Relaxed surfaces of BaInAlTe4 (P4/nbm)

Miller indices refer to the conventional cell with roughly a = 8.8 Å, c = 7.1 Å. A slab's termination, or an adsorbate's site, needn't be the most stable one. Unless it was free, the lattice is the bulk crystal's, which may come from another functional.

A (001) slab (4 Al, 4 Ba, 4 In and 16 Te atoms), relaxed in r2SCAN:
28
Lattice="8.7109 0 0 0 8.7109 0 0 0 29.9114" pbc="T T F"
In 2.178 6.533 7.276
Te 0.631 4.986 9.463
Te 3.724 8.08 9.463
Te 8.055 0.655 10.15
Te 5.011 3.7 10.15
Al 2.178 6.533 10.821
Ba 2.178 2.178 11.292
Ba 6.533 6.533 11.292
Al 6.533 2.178 11.656
Te 3.597 5.114 12.58
Te 0.758 7.953 12.58
Te 5.04 0.685 13.228
Te 8.026 3.67 13.228
In 2.178 6.533 14.812
In 6.533 2.178 15.099
Te 0.685 5.04 16.683
Te 3.67 8.026 16.683
Te 7.953 0.758 17.332
Te 5.114 3.597 17.332
Al 2.178 6.533 18.256
Ba 2.178 2.178 18.619
Ba 6.533 6.533 18.619
Al 6.533 2.178 19.09
Te 3.7 5.011 19.761
Te 0.655 8.055 19.761
Te 4.986 0.631 20.448
Te 8.08 3.724 20.448
In 6.533 2.178 22.636

A (001) slab with H added as an adsorbate (4 Al, 4 Ba, 1 H, 4 In and 16 Te atoms), relaxed in r2SCAN with the first 15 atoms held:
29
Lattice="8.7109 0 0 0 8.7109 0 0 0 29.9114" pbc="T T F"
In 2.178 6.533 6.026
Te 0.631 4.986 8.213
Te 3.724 8.08 8.213
Te 8.055 0.655 8.9
Te 5.011 3.7 8.9
Al 2.178 6.533 9.571
Ba 2.178 2.178 10.042
Ba 6.533 6.533 10.042
Al 6.533 2.178 10.406
Te 3.597 5.114 11.33
Te 0.758 7.953 11.33
Te 5.04 0.685 11.978
Te 8.026 3.67 11.978
In 2.178 6.533 13.562
In 6.533 2.178 13.849
Te 0.791 4.975 15.474
Te 3.74 7.916 15.473
Te 8.065 0.643 15.654
Te 5.12 3.596 15.922
Al 2.301 6.41 17.096
Ba 2.247 1.963 17.295
Ba 6.749 6.465 17.307
Al 6.665 2.046 17.418
Te 3.782 4.925 18.64
Te 5.316 0.457 19.037
Te 8.258 3.39 19.037
Te 1.035 7.685 19.046
In 7.808 0.898 20.252
H 8.109 0.594 21.909

A (001) slab with H added as an adsorbate (4 Al, 4 Ba, 1 H, 4 In and 16 Te atoms, net moment 1 μB), relaxed in r2SCAN with the first 15 atoms held:
29
Lattice="8.7109 0 0 0 8.7109 0 0 0 29.9114" pbc="T T F"
In 2.178 6.533 6.026
Te 0.631 4.986 8.213
Te 3.724 8.08 8.213
Te 8.055 0.655 8.9
Te 5.011 3.7 8.9
Al 2.178 6.533 9.571
Ba 2.178 2.178 10.042
Ba 6.533 6.533 10.042
Al 6.533 2.178 10.406
Te 3.597 5.114 11.33
Te 0.758 7.953 11.33
Te 5.04 0.685 11.978
Te 8.026 3.67 11.978
In 2.178 6.533 13.562
In 6.533 2.178 13.849
Te 0.793 4.987 15.488
Te 3.725 7.917 15.49
Te 8.076 0.633 15.604
Te 5.106 3.603 15.9
Al 2.269 6.442 17.129
Ba 2.236 1.938 17.299
Ba 6.772 6.473 17.304
Al 6.673 2.04 17.371
Te 3.806 4.902 18.602
Te 5.313 0.462 18.993
Te 8.253 3.399 18.988
Te 1.031 7.678 19.121
In 7.812 0.9 20.212
H 8.058 0.667 21.89

A (001) slab with H added as an adsorbate (4 Al, 4 Ba, 1 H, 4 In and 16 Te atoms), relaxed in r2SCAN with the first 15 atoms held:
29
Lattice="8.7109 0 0 0 8.7109 0 0 0 29.9114" pbc="T T F"
In 2.178 6.533 6.026
Te 0.631 4.986 8.213
Te 3.724 8.08 8.213
Te 8.055 0.655 8.9
Te 5.011 3.7 8.9
Al 2.178 6.533 9.571
Ba 2.178 2.178 10.042
Ba 6.533 6.533 10.042
Al 6.533 2.178 10.406
Te 3.597 5.114 11.33
Te 0.758 7.953 11.33
Te 5.04 0.685 11.978
Te 8.026 3.67 11.978
In 2.178 6.533 13.562
In 6.533 2.178 13.849
Te 0.694 5.074 15.491
Te 3.656 8.01 15.463
Te 8.049 0.772 15.825
Te 5.115 3.66 15.818
Al 2.209 6.513 17.111
Ba 2.309 2.135 17.26
Ba 6.457 6.614 17.299
Al 6.523 2.154 17.464
H 0.586 4.09 18.686
Te 0.745 7.992 18.731
Te 3.546 5.106 18.799
Te 5.129 0.713 19.091
Te 7.79 3.667 19.306
In 7.603 0.739 20.951

A (001) slab with H added as an adsorbate (4 Al, 4 Ba, 1 H, 4 In and 16 Te atoms), relaxed in r2SCAN with the first 15 atoms held:
29
Lattice="8.7109 0 0 0 8.7109 0 0 0 29.9114" pbc="T T F"
In 2.178 6.533 6.026
Te 0.631 4.986 8.213
Te 3.724 8.08 8.213
Te 8.055 0.655 8.9
Te 5.011 3.7 8.9
Al 2.178 6.533 9.571
Ba 2.178 2.178 10.042
Ba 6.533 6.533 10.042
Al 6.533 2.178 10.406
Te 3.597 5.114 11.33
Te 0.758 7.953 11.33
Te 5.04 0.685 11.978
Te 8.026 3.67 11.978
In 2.178 6.533 13.562
In 6.533 2.178 13.849
Te 8.07 0.641 15.57
Te 0.809 5.011 15.564
Te 3.7 7.903 15.564
Te 5.093 3.619 15.761
Ba 2.205 2.024 17.231
Al 2.233 6.478 17.243
Ba 6.687 6.506 17.23
Al 6.633 2.077 17.297
Te 3.751 4.96 18.841
Te 5.185 0.524 18.871
Te 8.187 3.526 18.871
Te 0.791 7.92 18.907
H 3.081 5.636 20.206
In 7.641 1.069 20.366

A (001) slab (4 Al, 4 Ba, 4 In and 16 Te atoms), relaxed in r2SCAN with the first 15 atoms held:
28
Lattice="8.7109 0 0 0 8.7109 0 0 0 29.9114" pbc="T T F"
In 2.178 6.533 6.026
Te 0.631 4.986 8.213
Te 3.724 8.08 8.213
Te 8.055 0.655 8.9
Te 5.011 3.7 8.9
Al 2.178 6.533 9.571
Ba 2.178 2.178 10.042
Ba 6.533 6.533 10.042
Al 6.533 2.178 10.406
Te 3.597 5.114 11.33
Te 0.758 7.953 11.33
Te 5.04 0.685 11.978
Te 8.026 3.67 11.978
In 2.178 6.533 13.562
In 6.533 2.178 13.849
Te 0.649 5.162 15.538
Te 3.548 8.063 15.537
Te 4.99 3.722 15.601
Te 7.981 0.731 15.77
Al 2.202 6.509 17.199
Ba 2.19 2.305 17.261
Al 6.414 2.297 17.274
Ba 6.407 6.522 17.261
Te 3.569 5.143 18.868
Te 5.094 0.675 18.952
Te 8.037 3.618 18.952
Te 1.052 7.66 19.422
In 7.82 0.892 19.555
